Relaxed structures from a DFT study of Se on As's site at the coherent twin boundary on (111) in InAs (F-43m)

They can include metastable forms and reference structures, such as a clean host or a free molecule. Learned potentials proposed many of the starting structures, and made any amorphous part.

A guest at one site (As119In120Se, charge +1), relaxed in r2SCAN:
240
Lattice="12.9594 -7.4821 0 0 14.9643 0 0 0 35.287" pbc="T T T"
As 6.481 -3.743 2.63
As 10.8 -3.741 2.635
As -0.001 -0.001 2.635
As 4.321 -0.001 2.635
As 8.642 0 2.629
As 2.16 3.742 2.635
As 6.479 3.741 2.635
As 10.799 3.74 2.629
As -0.001 7.484 2.629
As 4.321 7.484 2.629
As 8.638 7.482 2.629
As 2.16 11.224 2.635
In 8.64 -4.99 3.506
In 2.16 -1.246 3.504
In 6.484 -1.249 3.501
In 10.801 -1.246 3.506
In 0.001 2.494 3.504
In 4.32 2.494 3.504
In 8.641 2.492 3.506
In 2.16 6.24 3.501
In 6.479 6.237 3.506
In 10.796 6.233 3.501
In -0.001 9.977 3.506
In 4.322 9.977 3.506
As 8.637 -4.987 6.155
As 12.943 -4.978 6.167
As 6.488 -1.252 6.151
As 10.798 -1.245 6.155
As 4.336 2.504 6.167
As 8.642 2.495 6.155
As 2.16 6.245 6.151
As 6.482 6.237 6.155
As 10.792 6.231 6.151
As -0.001 9.974 6.155
As 4.321 9.974 6.155
As 2.16 13.699 6.167
In 2.16 1.248 6.932
In 4.336 -2.5 7.034
In 8.646 -2.497 7.045
In 6.493 1.236 7.034
In 10.8 1.248 7.043
In 0.003 5.005 7.034
In 4.318 5.005 7.034
In 8.635 4.985 7.044
In 12.944 4.982 7.034
In 2.16 8.736 7.045
In 6.48 8.729 7.043
In 10.787 8.719 7.034
As 4.339 -2.491 9.691
As 8.644 -2.497 9.7
Se 2.159 1.247 9.704
As 6.486 1.229 9.691
As 10.799 1.247 9.699
As 0.012 5.003 9.691
As 4.307 5.003 9.691
As 8.635 4.985 9.7
As 12.94 4.992 9.691
As 2.16 8.735 9.7
As 6.48 8.729 9.699
As 10.793 8.711 9.691
In 12.865 -4.933 10.622
In 6.493 -1.255 10.607
In 10.797 -1.244 10.592
In 4.414 2.549 10.622
In 8.643 2.495 10.592
In 12.958 2.49 10.592
In 6.482 6.238 10.592
In 10.785 6.227 10.607
In 2.159 6.251 10.607
In 4.321 9.972 10.592
In 8.635 9.977 10.592
In 2.16 13.607 10.622
As 6.49 -1.253 13.241
As 2.16 -1.235 13.243
As 10.804 -1.247 13.231
As 0.01 2.488 13.243
As 4.31 2.488 13.243
As 8.638 2.49 13.231
As 12.958 2.498 13.231
As 2.16 6.246 13.24
As 6.476 6.235 13.231
As 10.79 6.229 13.24
As 4.322 9.98 13.231
As 8.642 9.973 13.231
In 10.795 -3.738 14.118
In 4.336 -0.009 14.125
In 8.647 0 14.124
In 12.956 0.006 14.124
In 6.484 3.744 14.119
In 10.796 3.735 14.124
In 2.16 3.759 14.125
In 4.323 7.488 14.124
In 8.632 7.482 14.124
In 12.943 7.473 14.125
In 2.16 11.218 14.119
In 6.483 11.217 14.124
As 6.482 -3.743 16.762
As 10.803 -3.743 16.757
As 0 0 16.761
As 4.32 0 16.761
As 8.642 -0.001 16.762
As 2.16 3.741 16.761
As 6.476 3.739 16.757
As 10.798 3.739 16.762
As 0 7.484 16.762
As 4.321 7.484 16.762
As 8.637 7.481 16.762
As 2.16 11.227 16.757
In 4.322 -2.496 17.644
In 8.642 -2.496 17.643
In 2.16 1.247 17.644
In 6.482 1.246 17.644
In 10.8 1.247 17.649
In 0 4.99 17.644
In 4.32 4.99 17.644
In 8.637 4.986 17.643
In 12.957 4.986 17.644
In 2.16 8.732 17.643
In 6.48 8.729 17.649
In 10.797 8.728 17.644
As 10.8 -6.236 20.284
As 4.32 -2.494 20.284
As 8.641 -2.495 20.284
As 2.16 1.247 20.283
As 6.48 1.246 20.284
As 10.8 1.247 20.288
As 0 4.988 20.284
As 4.32 4.988 20.284
As 8.638 4.987 20.283
As 2.16 8.731 20.284
As 6.48 8.729 20.288
As 0 12.47 20.284
In 8.64 -4.989 21.168
In 2.16 -1.248 21.166
In 6.481 -1.248 21.165
In 10.8 -1.248 21.168
In 0 2.493 21.166
In 4.319 2.493 21.166
In 8.639 2.493 21.168
In 2.16 6.236 21.165
In 6.479 6.234 21.167
In 10.798 6.234 21.165
In 0 9.976 21.168
In 4.319 9.976 21.168
As 8.64 -4.989 23.808
As 2.16 -1.247 23.807
As 6.48 -1.248 23.807
As 10.8 -1.248 23.808
As 0 2.493 23.807
As 4.319 2.493 23.807
As 8.639 2.493 23.808
As 2.16 6.235 23.806
As 6.479 6.234 23.808
As 10.799 6.234 23.806
As 0 9.976 23.808
As 4.32 9.976 23.808
In 6.479 -3.742 24.693
In 10.799 -3.742 24.693
In -0.001 -0.001 24.693
In 4.32 -0.001 24.693
In 8.639 -0.001 24.693
In 2.159 3.741 24.693
In 6.479 3.74 24.693
In 10.799 3.741 24.693
In 0 7.481 24.693
In 4.319 7.481 24.693
In 8.639 7.481 24.693
In 2.159 11.223 24.693
As 6.48 -3.741 27.346
As 10.8 -3.742 27.346
As 0 -0.001 27.346
As 4.32 -0.001 27.346
As 8.64 -0.001 27.346
As 2.16 3.741 27.346
As 6.479 3.74 27.346
As 10.799 3.741 27.346
As 0 7.482 27.346
As 4.32 7.482 27.346
As 8.64 7.481 27.346
As 2.16 11.223 27.346
In 8.64 -4.988 28.223
In 2.16 -1.247 28.224
In 6.48 -1.247 28.224
In 10.8 -1.247 28.223
In 0.001 2.494 28.224
In 4.32 2.494 28.224
In 8.64 2.494 28.223
In 2.16 6.235 28.224
In 6.48 6.235 28.223
In 10.8 6.235 28.224
In 0 9.976 28.223
In 4.32 9.976 28.223
As 8.64 -4.989 30.869
As 2.16 -1.247 30.869
As 6.48 -1.248 30.87
As 10.8 -1.248 30.869
As 0 2.493 30.869
As 4.32 2.493 30.869
As 8.639 2.493 30.869
As 2.16 6.235 30.87
As 6.479 6.234 30.869
As 10.799 6.234 30.87
As 0 9.976 30.869
As 4.32 9.976 30.869
In 10.8 -6.236 31.745
In 4.32 -2.494 31.746
In 8.641 -2.495 31.745
In 2.16 1.247 31.745
In 6.48 1.247 31.745
In 10.8 1.247 31.743
In 0.001 4.988 31.745
In 4.32 4.988 31.745
In 8.639 4.987 31.745
In 2.16 8.73 31.745
In 6.48 8.729 31.743
In 0 12.47 31.745
As 10.8 -6.236 34.394
As 4.32 -2.494 34.394
As 8.642 -2.495 34.394
As 2.16 1.247 34.394
As 6.48 1.246 34.394
As 10.8 1.247 34.391
As 0.001 4.988 34.394
As 4.319 4.988 34.394
As 8.638 4.987 34.394
As 2.16 8.731 34.394
As 6.48 8.729 34.391
As 0 12.47 34.394
In 6.481 -3.742 35.267
In 10.802 -3.742 35.27
In 0.001 0 35.269
In 4.32 0 35.269
In 8.641 -0.001 35.266
In 2.16 3.741 35.269
In 6.478 3.74 35.27
In 10.799 3.74 35.266
In 0 7.483 35.267
In 4.32 7.483 35.266
In 8.639 7.482 35.266
In 2.16 11.225 35.27

A guest at one site (As119In120Se, charge +1), relaxed in r2SCAN:
240
Lattice="12.9594 -7.4821 0 0 14.9643 0 0 0 35.287" pbc="T T T"
As 6.482 -3.742 2.63
As 10.798 -3.741 2.63
As 4.32 -0.018 2.639
As 8.65 -0.005 2.625
As 10.802 3.741 2.63
As 2.144 3.751 2.639
As 6.496 3.751 2.639
As 0 7.484 2.63
As 4.32 7.494 2.625
As 8.641 7.484 2.63
As 12.95 7.477 2.625
As 2.159 11.222 2.63
In 4.321 2.495 3.4
In 8.641 -4.988 3.513
In 12.948 -5 3.502
In 6.498 -1.251 3.502
In 10.808 -1.251 3.514
In 8.653 2.482 3.502
In 10.793 6.231 3.514
In 2.166 6.252 3.502
In 6.476 6.253 3.502
In 0.001 9.977 3.513
In 4.321 9.986 3.514
In 2.144 13.714 3.502
As 12.954 -4.972 6.15
As 6.47 -1.26 6.15
As 8.646 2.511 6.15
As 2.143 6.233 6.15
As 6.498 6.233 6.15
As 2.172 13.704 6.15
As 8.641 -4.988 6.159
As 10.797 -1.245 6.159
Se 4.321 2.495 6.163
As 10.804 6.237 6.159
As 0.001 9.977 6.159
As 4.321 9.973 6.159
In 8.644 -2.496 7.057
In 12.948 -2.486 7.071
In 2.067 1.193 7.09
In 6.575 1.193 7.09
In 10.804 1.246 7.057
In 8.653 4.996 7.071
In 12.957 4.987 7.057
In 4.321 5.098 7.09
In 2.16 8.734 7.057
In 6.481 8.733 7.057
In 10.797 8.728 7.057
In 4.321 12.457 7.071
As 10.799 -6.235 9.706
As 8.64 -2.494 9.706
As 12.956 -2.492 9.714
As 2.163 1.249 9.72
As 6.478 1.249 9.72
As 10.8 1.247 9.706
As 4.32 4.985 9.72
As 8.643 4.99 9.714
As 2.16 8.73 9.706
As 6.48 8.73 9.706
As 0 12.47 9.706
As 4.32 12.466 9.714
In 8.64 -4.988 10.594
In 12.949 -4.983 10.598
In 6.481 -1.258 10.598
In 10.794 -1.244 10.598
In 4.32 2.494 10.603
In 8.65 2.499 10.598
In 2.151 6.242 10.598
In 6.489 6.242 10.598
In 10.805 6.238 10.598
In 0 9.976 10.594
In 4.32 9.97 10.598
In 2.159 13.706 10.598
As 8.64 -4.988 13.232
As 2.159 -1.246 13.235
As 6.482 -1.246 13.235
As 10.8 -1.247 13.235
As 0.001 2.493 13.235
As 4.32 2.494 13.236
As 8.64 2.493 13.235
As 2.162 6.236 13.235
As 6.479 6.236 13.235
As 10.799 6.235 13.235
As 0 9.977 13.232
As 4.32 9.977 13.235
In 6.481 -3.742 14.118
In 10.799 -3.741 14.118
In 4.32 -0.003 14.118
In 8.642 -0.001 14.121
In 2.157 3.743 14.118
In 6.482 3.743 14.118
In 10.801 3.741 14.118
In 0 7.483 14.118
In 4.32 7.484 14.121
In 8.64 7.483 14.118
In 12.958 7.481 14.121
In 2.159 11.223 14.118
As 6.48 -3.74 16.758
As 10.8 -3.741 16.758
As 0 0 16.76
As 4.32 0.001 16.758
As 8.64 0 16.76
As 2.16 3.741 16.758
As 6.479 3.741 16.758
As 10.799 3.741 16.758
As 0.001 7.482 16.758
As 4.32 7.483 16.76
As 8.639 7.482 16.758
As 2.16 11.224 16.758
In 10.799 -6.235 17.641
In 4.32 -2.494 17.64
In 8.64 -2.495 17.641
In 2.16 1.247 17.641
In 6.48 1.247 17.641
In 10.8 1.247 17.641
In 0 4.988 17.64
In 4.32 4.988 17.641
In 8.639 4.988 17.64
In 2.159 8.73 17.641
In 6.48 8.73 17.641
In -0.001 12.47 17.641
As 10.799 -6.235 20.283
As 4.319 -2.494 20.282
As 8.639 -2.494 20.283
As 2.16 1.247 20.283
As 6.479 1.247 20.283
As 10.799 1.247 20.283
As 0 4.988 20.282
As 4.319 4.988 20.283
As 8.639 4.988 20.282
As 2.159 8.729 20.283
As 6.479 8.729 20.283
As 0 12.47 20.283
In 8.639 -4.988 21.163
In 2.159 -1.247 21.162
In 6.479 -1.247 21.162
In 10.799 -1.247 21.162
In -0.001 2.494 21.162
In 4.319 2.494 21.163
In 8.639 2.494 21.162
In 2.159 6.235 21.162
In 6.479 6.235 21.162
In 10.799 6.235 21.162
In -0.001 9.976 21.163
In 4.319 9.976 21.162
As 8.639 -4.988 23.806
As 2.159 -1.247 23.805
As 6.479 -1.247 23.805
As 10.799 -1.247 23.805
As -0.001 2.494 23.805
As 4.319 2.494 23.806
As 8.639 2.494 23.805
As 2.16 6.235 23.805
As 6.479 6.235 23.805
As 10.799 6.235 23.805
As -0.001 9.976 23.806
As 4.319 9.976 23.805
In 6.478 -3.741 24.689
In 10.799 -3.742 24.689
In -0.001 -0.001 24.689
In 4.319 -0.001 24.689
In 8.639 -0.001 24.689
In 2.159 3.741 24.689
In 6.479 3.741 24.689
In 10.798 3.741 24.689
In -0.001 7.481 24.689
In 4.319 7.482 24.689
In 8.638 7.481 24.689
In 2.159 11.223 24.689
As 6.479 -3.741 27.344
As 10.8 -3.741 27.344
As -0.001 0 27.345
As 4.32 0 27.344
As 8.64 0 27.345
As 2.16 3.741 27.344
As 6.48 3.741 27.344
As 10.799 3.741 27.344
As 0 7.482 27.344
As 4.32 7.483 27.345
As 8.639 7.482 27.344
As 2.16 11.224 27.344
In 8.64 -4.988 28.218
In 2.16 -1.246 28.22
In 6.48 -1.246 28.22
In 10.801 -1.247 28.22
In 0 2.494 28.22
In 4.32 2.494 28.219
In 8.64 2.494 28.22
In 2.16 6.235 28.22
In 6.48 6.235 28.22
In 10.799 6.235 28.22
In 0 9.976 28.218
In 4.32 9.978 28.22
As 8.639 -4.988 30.865
As 2.159 -1.247 30.868
As 6.48 -1.247 30.868
As 10.801 -1.248 30.868
As 0 2.494 30.868
As 4.32 2.494 30.867
As 8.639 2.494 30.868
As 2.16 6.235 30.868
As 6.479 6.235 30.868
As 10.798 6.234 30.868
As 0 9.976 30.865
As 4.32 9.978 30.868
In 10.799 -6.235 31.74
In 4.32 -2.492 31.743
In 8.641 -2.494 31.74
In 2.16 1.247 31.741
In 6.48 1.247 31.741
In 10.801 1.247 31.74
In 0.002 4.987 31.743
In 4.32 4.988 31.741
In 8.638 4.987 31.743
In 2.16 8.73 31.74
In 6.48 8.73 31.74
In -0.001 12.47 31.74
As 10.798 -6.235 34.39
As 4.32 -2.493 34.395
As 8.641 -2.495 34.39
As 2.159 1.247 34.393
As 6.481 1.246 34.393
As 10.802 1.247 34.39
As 0.001 4.988 34.395
As 4.32 4.99 34.393
As 8.639 4.988 34.395
As 2.159 8.731 34.39
As 6.481 8.731 34.39
As -0.001 12.469 34.39
In 6.482 -3.74 35.266
In 10.8 -3.742 35.266
In 4.32 0.002 35.263
In 8.644 -0.002 35.261
In 2.162 3.741 35.263
In 6.479 3.741 35.263
In 10.8 3.74 35.266
In 0.002 7.484 35.266
In 4.32 7.487 35.261
In 8.639 7.484 35.266
In 12.956 7.48 35.261
In 2.159 11.224 35.266

A guest at one site (As119In120Se, charge +1), relaxed in r2SCAN:
240
Lattice="12.9594 -7.4821 0 0 14.9643 0 0 0 35.287" pbc="T T T"
As 6.481 -3.74 2.633
As 10.801 -3.742 2.633
As 0.001 0 2.632
As 4.321 -0.001 2.634
As 8.641 0 2.632
As 2.16 3.741 2.634
As 6.481 3.741 2.634
As 10.8 3.74 2.633
As 0.002 7.482 2.633
As 4.321 7.482 2.632
As 8.64 7.482 2.633
As 2.161 11.224 2.633
In 8.641 -4.988 3.507
In 2.16 -1.246 3.508
In 6.482 -1.246 3.508
In 10.801 -1.247 3.506
In 0.001 2.493 3.508
In 4.321 2.494 3.505
In 8.64 2.493 3.508
In 2.162 6.235 3.508
In 6.48 6.235 3.508
In 10.801 6.235 3.506
In 0.001 9.976 3.507
In 4.321 9.976 3.506
As 8.641 -4.988 6.156
As 2.16 -1.247 6.158
As 6.482 -1.247 6.158
As 10.799 -1.246 6.155
As 0.001 2.493 6.158
As 4.321 2.494 6.159
As 8.641 2.493 6.158
As 2.161 6.236 6.158
As 6.48 6.236 6.158
As 10.802 6.236 6.155
As 0.001 9.976 6.156
As 4.321 9.975 6.155
In 10.799 -6.235 7.036
In 4.321 -2.496 7.031
In 8.642 -2.495 7.036
In 2.161 1.247 7.034
In 6.481 1.247 7.034
In 10.802 1.247 7.036
In 0 4.989 7.031
In 4.321 4.988 7.034
In 8.643 4.989 7.031
In 2.161 8.731 7.036
In 6.481 8.731 7.036
In 0 12.469 7.036
As 10.798 -6.235 9.696
As 8.641 -2.496 9.696
As 12.95 -2.489 9.691
As 2.144 1.237 9.706
As 6.497 1.237 9.706
As 10.802 1.247 9.696
As 4.32 5.007 9.706
As 8.65 4.993 9.691
As 2.16 8.731 9.696
As 6.481 8.731 9.696
As 0 12.469 9.696
As 4.32 12.459 9.691
In 4.32 2.494 10.463
In 8.64 -4.989 10.577
In 12.947 -4.976 10.568
In 6.475 -1.265 10.568
In 10.792 -1.243 10.58
In 8.652 2.506 10.568
In 2.143 6.239 10.568
In 6.497 6.239 10.568
In 10.807 6.239 10.58
In 0 9.976 10.577
In 4.32 9.968 10.58
In 2.165 13.7 10.568
As 8.64 -4.988 13.223
As 12.953 -5.004 13.216
As 6.497 -1.245 13.216
As 10.804 -1.249 13.225
Se 4.32 2.494 13.226
As 8.647 2.478 13.216
As 2.17 6.249 13.216
As 6.47 6.248 13.216
As 10.796 6.233 13.225
As 0 9.976 13.224
As 4.32 9.98 13.225
As 2.144 13.719 13.216
In 10.795 -3.74 14.118
In 8.652 -0.007 14.129
In 12.956 0.003 14.118
In 10.804 3.742 14.118
In 2.066 3.795 14.15
In 4.32 7.496 14.129
In 8.643 7.485 14.118
In 12.948 7.475 14.129
In 2.159 11.219 14.117
In 6.481 11.218 14.118
In 4.32 -0.109 14.15
In 6.574 3.795 14.15
As 6.482 -3.738 16.757
As 10.802 -3.744 16.757
As 4.32 0.012 16.771
As 8.649 -0.005 16.764
As 2.171 3.735 16.771
As 6.469 3.735 16.772
As 10.798 3.738 16.757
As 0.004 7.482 16.757
As 4.32 7.492 16.764
As 8.636 7.482 16.757
As 12.951 7.477 16.764
As 2.158 11.226 16.757
In 8.643 -2.5 17.65
In 12.955 -2.492 17.645
In 10.806 1.247 17.65
In 8.644 4.99 17.645
In 12.956 4.982 17.65
In 2.157 8.734 17.65
In 6.483 8.734 17.65
In 10.793 8.729 17.65
In 4.32 12.464 17.645
In 2.143 1.237 17.653
In 6.496 1.237 17.653
In 4.32 5.007 17.653
As 4.32 -2.491 20.284
As 8.641 -2.496 20.288
As 2.159 1.246 20.288
As 6.48 1.246 20.289
As 10.801 1.246 20.288
As 0.003 4.986 20.284
As 4.32 4.988 20.289
As 8.636 4.986 20.284
As 12.957 4.986 20.288
As 2.16 8.731 20.288
As 6.48 8.731 20.288
As 10.797 8.728 20.288
In 8.639 -4.989 21.174
In 12.956 -4.99 21.171
In 6.481 -1.249 21.171
In 10.801 -1.249 21.169
In 4.319 2.493 21.17
In 8.642 2.493 21.171
In 2.159 6.237 21.171
In 6.48 6.237 21.171
In 10.797 6.233 21.169
In 0 9.976 21.174
In 4.319 9.978 21.169
In 2.157 13.715 21.171
As 8.639 -4.989 23.812
As 2.159 -1.248 23.809
As 6.479 -1.248 23.809
As 10.8 -1.248 23.808
As -0.001 2.493 23.809
As 4.319 2.493 23.809
As 8.639 2.493 23.809
As 2.16 6.235 23.809
As 6.479 6.235 23.809
As 10.798 6.234 23.808
As 0 9.976 23.812
As 4.319 9.977 23.808
In 6.479 -3.742 24.698
In 10.799 -3.742 24.698
In 4.319 -0.001 24.697
In 8.64 -0.001 24.696
In 2.159 3.74 24.697
In 6.479 3.74 24.697
In 10.798 3.74 24.698
In -0.001 7.481 24.698
In 4.319 7.482 24.696
In 8.639 7.481 24.698
In 12.958 7.481 24.696
In 2.159 11.223 24.698
As 6.48 -3.741 27.348
As 10.8 -3.742 27.348
As 0 -0.001 27.347
As 4.32 -0.001 27.347
As 8.64 -0.001 27.347
As 2.16 3.741 27.347
As 6.48 3.741 27.347
As 10.799 3.741 27.348
As 0 7.481 27.348
As 4.32 7.482 27.347
As 8.64 7.481 27.348
As 2.16 11.223 27.348
In 8.64 -4.988 28.228
In 2.16 -1.247 28.227
In 6.48 -1.247 28.227
In 10.8 -1.247 28.228
In 0.001 2.493 28.227
In 4.32 2.494 28.227
In 8.64 2.493 28.227
In 2.161 6.235 28.227
In 6.48 6.235 28.227
In 10.8 6.235 28.228
In 0 9.976 28.228
In 4.32 9.976 28.228
As 8.64 -4.989 30.871
As 2.16 -1.247 30.871
As 6.48 -1.247 30.871
As 10.8 -1.248 30.871
As 0 2.493 30.871
As 4.32 2.493 30.87
As 8.64 2.493 30.871
As 2.16 6.235 30.871
As 6.48 6.235 30.871
As 10.799 6.234 30.871
As 0 9.976 30.871
As 4.32 9.976 30.871
In 10.8 -6.235 31.749
In 4.32 -2.494 31.749
In 8.64 -2.495 31.749
In 2.16 1.247 31.749
In 6.48 1.247 31.749
In 10.8 1.247 31.749
In 0.001 4.988 31.749
In 4.32 4.987 31.749
In 8.64 4.988 31.749
In 2.16 8.729 31.749
In 6.48 8.729 31.749
In 0 12.47 31.749
As 10.8 -6.236 34.395
As 4.32 -2.494 34.395
As 8.64 -2.495 34.395
As 2.161 1.247 34.395
As 6.48 1.247 34.395
As 10.8 1.246 34.395
As 0.001 4.988 34.395
As 4.32 4.987 34.395
As 8.64 4.988 34.395
As 2.16 8.729 34.395
As 6.48 8.729 34.395
As 0 12.47 34.395
In 6.481 -3.741 35.272
In 10.801 -3.742 35.272
In 0.001 0 35.27
In 4.321 0 35.272
In 8.64 0 35.27
In 2.161 3.741 35.272
In 6.48 3.741 35.272
In 10.8 3.741 35.272
In 0.001 7.482 35.272
In 4.321 7.482 35.27
In 8.64 7.482 35.272
In 2.161 11.224 35.272

A guest at one site (As119In120Se, charge +1), relaxed in r2SCAN:
240
Lattice="12.9594 -7.4821 0 0 14.9643 0 0 0 35.287" pbc="T T T"
As 6.477 -3.739 2.634
As 10.784 -3.743 2.625
Se 0.001 0 2.638
As 4.327 0.016 2.625
As 8.64 0.001 2.633
As 2.177 3.739 2.625
As 6.484 3.743 2.634
As 10.81 3.728 2.625
As 0.001 7.479 2.634
As 4.321 7.482 2.633
As 8.634 7.498 2.625
As 2.151 11.21 2.625
In 8.629 -4.981 3.538
In 6.485 -1.248 3.527
In 10.8 -1.242 3.527
In 4.333 2.501 3.538
In 8.637 2.492 3.527
In 2.162 6.24 3.527
In 6.476 6.234 3.527
In 0.001 9.963 3.537
In 4.324 9.974 3.527
In 2.255 -1.301 3.561
In 0.001 2.604 3.561
In 10.706 6.181 3.561
As 8.632 -4.983 6.172
As 2.15 -1.24 6.18
As 6.479 -1.243 6.165
As 10.799 -1.25 6.165
As 0.001 2.482 6.18
As 4.329 2.5 6.172
As 8.644 2.495 6.165
As 2.163 6.232 6.165
As 6.483 6.239 6.165
As 10.811 6.242 6.181
As 0.001 9.967 6.172
As 4.317 9.977 6.165
In 10.785 -6.225 7.067
In 4.326 -2.496 7.059
In 8.638 -2.488 7.063
In 6.487 1.248 7.063
In 10.798 1.243 7.063
In 2.178 1.257 7.067
In 0.001 4.994 7.059
In 4.324 4.994 7.063
In 8.636 4.986 7.059
In 2.164 8.725 7.063
In 6.475 8.73 7.063
In 0.001 12.452 7.067
As 10.8 -6.234 9.711
As 4.319 -2.493 9.706
As 8.639 -2.493 9.709
As 2.161 1.248 9.711
As 6.481 1.248 9.709
As 10.8 1.246 9.709
As 0.001 4.987 9.706
As 4.321 4.989 9.709
As 8.642 4.989 9.706
As 2.161 8.728 9.709
As 6.479 8.73 9.709
As 0.001 12.47 9.711
In 8.637 -4.987 10.594
In 2.161 -1.247 10.594
In 6.479 -1.246 10.592
In 10.8 -1.248 10.592
In 0 2.495 10.594
In 4.323 2.496 10.594
In 8.641 2.494 10.592
In 2.16 6.234 10.592
In 6.481 6.236 10.592
In 10.799 6.235 10.594
In 0 9.973 10.594
In 4.319 9.977 10.592
As 8.64 -4.988 13.232
As 2.161 -1.247 13.232
As 6.48 -1.247 13.231
As 10.801 -1.247 13.231
As 0.001 2.495 13.233
As 4.321 2.495 13.232
As 8.64 2.495 13.231
As 2.16 6.235 13.231
As 6.481 6.235 13.231
As 10.8 6.236 13.233
As 0.001 9.977 13.232
As 4.321 9.977 13.231
In 6.48 -3.741 14.114
In 10.8 -3.741 14.114
In 0 0 14.114
In 4.321 0 14.114
In 8.64 0 14.112
In 2.161 3.742 14.114
In 6.48 3.741 14.114
In 10.8 3.741 14.114
In 0 7.482 14.114
In 4.32 7.482 14.112
In 8.64 7.483 14.114
In 2.16 11.223 14.114
As 6.48 -3.741 16.756
As 10.8 -3.741 16.756
As 0 0 16.756
As 4.32 0 16.756
As 8.64 0 16.755
As 2.16 3.741 16.756
As 6.48 3.741 16.756
As 10.8 3.741 16.756
As 0 7.482 16.756
As 4.32 7.482 16.755
As 8.64 7.482 16.756
As 2.16 11.223 16.756
In 10.8 -6.235 17.636
In 4.32 -2.494 17.636
In 8.64 -2.494 17.636
In 2.16 1.247 17.636
In 6.48 1.247 17.636
In 10.799 1.247 17.636
In 0 4.988 17.636
In 4.32 4.988 17.636
In 8.64 4.988 17.636
In 2.16 8.729 17.636
In 6.48 8.729 17.636
In 0 12.47 17.636
As 10.8 -6.235 20.28
As 4.32 -2.494 20.28
As 8.64 -2.494 20.28
As 2.16 1.247 20.28
As 6.48 1.247 20.28
As 10.799 1.247 20.28
As 0 4.988 20.28
As 4.32 4.988 20.28
As 8.64 4.988 20.28
As 2.16 8.729 20.28
As 6.48 8.729 20.28
As 0 12.47 20.28
In 8.639 -4.988 21.158
In 2.16 -1.247 21.158
In 6.479 -1.247 21.158
In 10.799 -1.247 21.158
In 0 2.494 21.158
In 4.319 2.494 21.158
In 8.639 2.494 21.158
In 2.159 6.235 21.158
In 6.48 6.235 21.158
In 10.799 6.235 21.158
In 0 9.976 21.158
In 4.319 9.976 21.158
As 8.64 -4.988 23.803
As 2.16 -1.247 23.803
As 6.479 -1.248 23.804
As 10.8 -1.247 23.804
As 0 2.494 23.803
As 4.319 2.494 23.803
As 8.639 2.494 23.804
As 2.159 6.235 23.804
As 6.48 6.235 23.804
As 10.799 6.235 23.804
As 0 9.976 23.803
As 4.32 9.976 23.804
In 6.48 -3.742 24.685
In 10.799 -3.742 24.685
In -0.001 0 24.684
In 4.319 0 24.685
In 8.639 0 24.683
In 2.159 3.74 24.685
In 6.478 3.74 24.685
In 10.799 3.741 24.685
In -0.001 7.483 24.685
In 4.319 7.482 24.683
In 8.639 7.482 24.685
In 2.159 11.223 24.685
As 6.481 -3.742 27.343
As 10.8 -3.741 27.343
As 0 0 27.342
As 4.32 0 27.343
As 8.64 0 27.34
As 2.16 3.741 27.343
As 6.478 3.74 27.343
As 10.799 3.741 27.343
As 0 7.484 27.343
As 4.32 7.482 27.34
As 8.64 7.482 27.343
As 2.16 11.223 27.343
In 8.642 -4.989 28.218
In 2.16 -1.247 28.216
In 6.481 -1.247 28.215
In 10.8 -1.246 28.215
In 0 2.494 28.216
In 4.319 2.493 28.218
In 8.639 2.494 28.215
In 2.161 6.236 28.215
In 6.479 6.235 28.215
In 10.8 6.235 28.216
In 0 9.978 28.218
In 4.321 9.976 28.215
As 8.64 -4.988 30.869
As 2.161 -1.248 30.867
As 6.482 -1.247 30.864
As 10.799 -1.245 30.864
As 0 2.495 30.867
As 4.319 2.494 30.869
As 8.638 2.492 30.864
As 2.161 6.237 30.864
As 6.478 6.235 30.864
As 10.798 6.234 30.867
As 0 9.977 30.869
As 4.321 9.975 30.864
In 10.801 -6.236 31.737
In 4.324 -2.496 31.734
In 8.641 -2.493 31.74
In 2.159 1.247 31.736
In 6.48 1.245 31.74
In 10.798 1.248 31.74
In 0 4.993 31.734
In 4.319 4.989 31.74
In 8.636 4.986 31.734
In 2.162 8.73 31.74
In 6.48 8.728 31.74
In 0 12.472 31.737
As 10.784 -6.226 34.4
As 4.33 -2.499 34.385
As 8.64 -2.492 34.391
As 6.482 1.247 34.391
As 10.799 1.246 34.391
As 2.176 1.256 34.4
As 0 5 34.386
As 4.321 4.99 34.391
As 8.63 4.983 34.386
As 2.162 8.728 34.391
As 6.478 8.729 34.391
As 0 12.452 34.4
In 0.001 0 35.162
In 6.488 -3.745 35.275
In 10.805 -3.724 35.263
In 4.332 -0.012 35.263
In 8.64 0 35.273
In 6.473 3.737 35.275
In 10.783 3.738 35.263
In 2.156 3.758 35.263
In 0.001 7.491 35.275
In 4.321 7.483 35.273
In 8.628 7.47 35.263
In 2.178 11.22 35.263
